Relaxed structures: P-3m1 Cs2PtC2(10-10) on F-43m CdTe(110)

5 cells of Cs2PtC2(10-10) on 5 of CdTe(110), with [1-213] along [1-1-2]; the film is strained by +4.3% and −1.5% in the plane and −1.3% along its normal. The learned potential PET-MAD placed the film on the substrate, for up to three pairs of terminations. DFT then relaxed up to 6 Å on each side of the interface, with the rest of the substrate held and the rest of the film rigid, and the same atoms of each slab alone.

The interface (50 C, 50 Cd, 50 Cs, 25 Pt and 50 Te atoms), relaxed in r2SCAN+rVV10:
225
Lattice="4.6152 6.5269 0 -13.8457 13.0538 0 0 0 60.48" pbc="T T F"
Te -4.618 5.041 6.897
Te -0.002 5.041 6.897
Te -9.233 11.568 6.897
Te -4.618 11.568 6.897
Te -9.233 18.095 6.897
Cd -2.311 3.733 7.703
Cd 2.304 3.733 7.703
Cd -6.927 10.26 7.703
Cd -2.311 10.26 7.703
Cd -6.927 16.787 7.703
Cd -4.616 6.459 9.317
Cd -0.001 6.459 9.317
Cd -9.231 12.986 9.317
Cd -4.616 12.986 9.317
Cd -9.232 19.512 9.317
Te -6.926 8.105 9.445
Te -2.31 8.105 9.445
Te 2.305 8.105 9.445
Te -11.541 14.632 9.445
Te -6.926 14.632 9.445
Cd -2.308 3.264 11.707
Cd 2.308 3.263 11.707
Te -4.615 4.895 11.707
Te 0 4.895 11.707
Cd -6.923 9.79 11.707
Cd -2.308 9.79 11.707
Te -9.23 11.422 11.707
Te -4.615 11.422 11.707
Cd -6.923 16.317 11.707
Te -9.23 17.949 11.707
Cd 0 0 14.015
Cd -4.615 6.527 14.015
Cd 0 6.527 14.015
Te -6.923 8.159 14.015
Te -2.308 8.159 14.015
Te 2.308 8.159 14.015
Cd -9.23 13.054 14.015
Cd -4.615 13.054 14.015
Te -11.538 14.686 14.015
Te -6.923 14.686 14.015
Cd -2.308 3.264 16.322
Cd 2.308 3.263 16.322
Te -4.615 4.895 16.322
Te 0 4.895 16.322
Cd -6.923 9.79 16.322
Cd -2.308 9.79 16.322
Te -9.23 11.422 16.322
Te -4.615 11.422 16.322
Cd -6.923 16.317 16.322
Te -9.23 17.949 16.322
Cd 0 0 18.63
Cd -4.615 6.527 18.63
Cd 0 6.527 18.63
Te -6.923 8.159 18.63
Te -2.308 8.159 18.63
Te 2.308 8.159 18.63
Cd -9.23 13.054 18.63
Cd -4.615 13.054 18.63
Te -11.538 14.686 18.63
Te -6.923 14.686 18.63
Cd -2.308 3.264 20.938
Cd 2.308 3.263 20.938
Te -4.615 4.895 20.938
Te 0 4.895 20.938
Cd -6.923 9.79 20.938
Cd -2.308 9.79 20.938
Te -9.23 11.422 20.938
Te -4.615 11.422 20.938
Cd -6.923 16.317 20.938
Te -9.23 17.949 20.938
Cd 0 0 23.245
Cd -4.615 6.527 23.245
Cd 0 6.527 23.245
Te -6.923 8.159 23.245
Te -2.308 8.159 23.245
Te 2.308 8.159 23.245
Cd -9.23 13.054 23.245
Cd -4.615 13.054 23.245
Te -11.538 14.686 23.245
Te -6.923 14.686 23.245
Te -4.624 4.838 25.523
Te -0.027 4.829 25.527
Te -4.617 11.383 25.525
Te -9.262 17.892 25.518
Cd -2.331 3.16 25.643
Cd -6.932 9.743 25.601
Cd -2.318 9.706 25.643
Te -9.218 11.431 25.553
Cd -11.571 16.223 25.638
Cd -6.914 16.314 25.559
Cd -4.635 7.039 27.192
Cd -4.634 13.594 27.175
Cd 0.014 0.428 27.287
Cd -0.033 6.982 27.261
Cd -9.185 13.587 27.295
Te -6.945 8.335 28.04
Te -6.903 14.959 28.036
Te 2.31 8.24 28.072
Te -2.322 8.304 28.098
Te -11.544 14.814 28.102
Cs 1.533 4.369 31.039
Cs -11.343 11.909 31.029
Cs 0.556 9.658 31.166
Cs -4.859 8.258 31.276
Cs -5.765 13.284 31.267
Pt -0.919 2.083 32.705
C -1.264 4.065 32.73
C -1.47 5.325 32.737
C 4.055 6.63 32.676
C -8.673 13.2 32.732
C -8.873 14.461 32.706
Pt -9.224 16.442 32.709
C -9.574 18.425 32.694
Pt -1.819 7.304 32.783
C -7.716 7.984 32.805
C -7.941 9.24 32.782
C -2.177 9.288 32.819
C -2.392 10.546 32.813
Pt -8.312 11.217 32.767
Pt -2.74 12.526 32.819
Cs 1.213 6.649 34.346
Cs -11.733 14.456 34.299
Cs -4.321 5.345 34.402
Cs -5.272 10.561 34.417
Cs -6.202 15.793 34.37
Cs -9.412 18.007 35.948
Cs -1.086 3.631 35.957
Cs -7.564 7.566 36.006
Cs -2.013 8.861 36.005
Cs -8.498 12.805 35.97
Pt 1.966 2.934 37.578
C -4.089 4.869 37.581
C 1.562 4.91 37.575
C 1.45 6.174 37.581
Pt -4.495 6.85 37.578
Pt 1.043 8.155 37.578
C -4.899 8.826 37.575
C -5.012 10.091 37.581
C 0.639 10.131 37.575
Pt -10.956 10.766 37.578
Pt -5.418 12.071 37.578
C -11.361 12.742 37.575
C -11.473 14.007 37.581
C -5.822 14.047 37.575
C -5.935 15.312 37.581
Cs -0.53 0.85 39.176
Cs -1.453 6.071 39.176
Cs -7.914 9.987 39.176
Cs -2.376 11.293 39.176
Cs -8.837 15.209 39.176
Cs 1.707 4.358 40.8
Cs -4.754 8.274 40.8
Cs 0.784 9.579 40.8
Cs -11.215 12.19 40.8
Cs -5.677 13.495 40.8
Pt -0.803 2.281 42.399
C -1.207 4.257 42.395
C -1.319 5.522 42.401
C 4.219 6.827 42.401
Pt -1.726 7.503 42.399
C -7.668 8.173 42.395
C -7.781 9.438 42.401
C -2.13 9.479 42.395
C -2.243 10.743 42.401
Pt -8.187 11.419 42.399
Pt -2.649 12.724 42.399
C -8.591 13.395 42.395
C -8.704 14.659 42.401
Pt -9.11 16.64 42.399
C -9.514 18.616 42.395
Cs -4.222 5.418 43.997
Cs 1.316 6.724 43.997
Cs -5.145 10.64 43.997
Cs -11.606 14.556 43.997
Cs -6.068 15.861 43.997
Cs -1.062 3.705 45.62
Cs -7.523 7.621 45.62
Cs -1.985 8.926 45.62
Cs -8.446 12.843 45.62
Cs -9.369 18.064 45.62
Pt 1.966 2.934 47.219
C -4.089 4.869 47.222
C 1.562 4.91 47.216
C 1.45 6.174 47.222
Pt -4.495 6.85 47.219
Pt 1.043 8.155 47.219
C -4.899 8.826 47.216
C -5.012 10.091 47.222
C 0.639 10.131 47.216
Pt -10.956 10.766 47.219
Pt -5.418 12.071 47.219
C -11.361 12.742 47.216
C -11.473 14.007 47.222
C -5.822 14.047 47.216
C -5.935 15.312 47.222
Cs -0.53 0.85 48.817
Cs -1.453 6.071 48.817
Cs -7.914 9.987 48.817
Cs -2.376 11.293 48.817
Cs -8.837 15.209 48.817
Cs 1.829 4.409 50.385
Cs -4.632 8.325 50.385
Cs 0.906 9.63 50.385
Cs -11.093 12.241 50.385
Cs -5.555 13.547 50.385
C -0.355 0.642 52.012
Pt -0.705 2.63 52.027
C -1.062 4.608 52.027
C -1.278 5.864 52.012
Pt -1.628 7.852 52.027
C -7.524 8.524 52.027
C -7.739 9.78 52.012
C -1.985 9.83 52.027
C -2.201 11.085 52.012
Pt -8.09 11.768 52.027
Pt -2.551 13.073 52.027
C -8.447 13.746 52.027
C -8.662 15.002 52.012
Pt -9.013 16.989 52.027
C -9.37 18.967 52.027
Cs -4.072 5.412 53.568
Cs 1.466 6.718 53.568
Cs -4.995 10.634 53.568
Cs -11.456 14.55 53.568
Cs -5.918 15.856 53.568

The strained slab of P-3m1 Cs2PtC2(10-10) alone (50 C, 50 Cs and 25 Pt atoms), relaxed in r2SCAN+rVV10:
125
Lattice="4.6152 6.5269 0 -13.8457 13.0538 0 0 0 35.84" pbc="T T F"
Cs 1.55 4.28 6.787
Cs -4.911 8.196 6.787
Cs 0.627 9.502 6.787
Cs -11.372 12.112 6.787
Cs -5.834 13.418 6.787
Pt -0.897 1.892 8.269
C -1.257 3.874 8.27
C -1.471 5.13 8.258
C 4.066 6.435 8.258
Pt -1.82 7.114 8.269
C -7.718 7.79 8.271
C -7.933 9.046 8.259
C -2.18 9.095 8.27
C -2.394 10.351 8.259
Pt -8.282 11.03 8.268
Pt -2.743 12.335 8.268
C -8.642 13.012 8.271
C -8.855 14.268 8.259
Pt -9.205 16.252 8.268
C -9.564 18.233 8.271
Cs -4.344 5.335 9.93
Cs 1.194 6.64 9.931
Cs -5.267 10.556 9.93
Cs -11.729 14.473 9.93
Cs -6.191 15.778 9.931
Cs -1.076 3.648 11.489
Cs -7.537 7.565 11.489
Cs -1.999 8.87 11.489
Cs -8.46 12.786 11.489
Cs -9.383 18.008 11.489
Pt 2.005 2.968 13.103
C -4.05 4.903 13.106
C 1.601 4.944 13.1
C 1.488 6.209 13.106
Pt -4.456 6.884 13.103
Pt 1.082 8.189 13.103
C -4.86 8.86 13.1
C -4.973 10.125 13.106
C 0.678 10.165 13.1
Pt -10.918 10.8 13.103
Pt -5.379 12.106 13.103
C -11.322 12.776 13.1
C -11.434 14.041 13.106
C -5.784 14.082 13.1
C -5.896 15.346 13.106
Cs -0.491 0.884 14.701
Cs -1.414 6.105 14.701
Cs -7.875 10.021 14.701
Cs -2.337 11.327 14.701
Cs -8.798 15.243 14.701
Cs 1.746 4.392 16.325
Cs -4.715 8.308 16.325
Cs 0.823 9.613 16.325
Cs -11.176 12.224 16.325
Cs -5.638 13.53 16.325
Pt -0.764 2.315 17.923
C -1.168 4.291 17.92
C -1.281 5.556 17.926
C 4.258 6.861 17.926
Pt -1.687 7.537 17.923
C -7.63 8.207 17.92
C -7.742 9.472 17.926
C -2.091 9.513 17.92
C -2.204 10.778 17.926
Pt -8.148 11.453 17.923
Pt -2.61 12.758 17.923
C -8.553 13.429 17.92
C -8.665 14.694 17.926
Pt -9.072 16.674 17.923
C -9.476 18.65 17.92
Cs -4.183 5.452 19.521
Cs 1.355 6.758 19.521
Cs -5.106 10.674 19.521
Cs -11.567 14.59 19.521
Cs -6.029 15.896 19.521
Cs -1.023 3.739 21.145
Cs -7.484 7.655 21.145
Cs -1.946 8.961 21.145
Cs -8.407 12.877 21.145
Cs -9.33 18.098 21.145
Pt 2.005 2.968 22.744
C -4.05 4.903 22.746
C 1.601 4.944 22.74
C 1.488 6.209 22.746
Pt -4.456 6.884 22.744
Pt 1.082 8.189 22.744
C -4.86 8.86 22.74
C -4.973 10.125 22.746
C 0.678 10.165 22.74
Pt -10.918 10.8 22.744
Pt -5.379 12.106 22.744
C -11.322 12.776 22.74
C -11.434 14.041 22.746
C -5.784 14.082 22.74
C -5.896 15.346 22.746
Cs -0.491 0.884 24.342
Cs -1.414 6.105 24.342
Cs -7.875 10.021 24.342
Cs -2.337 11.327 24.342
Cs -8.798 15.243 24.342
Cs 1.868 4.443 25.91
Cs -4.593 8.359 25.91
Cs 0.945 9.665 25.91
Cs -11.055 12.275 25.91
Cs -5.516 13.581 25.91
C -0.316 0.676 27.537
C -1.239 5.898 27.537
C -7.7 9.814 27.537
C -2.162 11.12 27.537
C -8.623 15.036 27.537
Pt -0.667 2.664 27.552
C -1.023 4.642 27.551
Pt -1.59 7.886 27.552
C -7.485 8.558 27.551
C -1.946 9.864 27.551
Pt -8.051 11.802 27.552
Pt -2.513 13.107 27.552
C -8.408 13.78 27.551
Pt -8.974 17.024 27.552
C -9.331 19.002 27.551
Cs -4.033 5.447 29.093
Cs 1.505 6.752 29.093
Cs -4.956 10.668 29.093
Cs -11.418 14.584 29.093
Cs -5.879 15.89 29.093
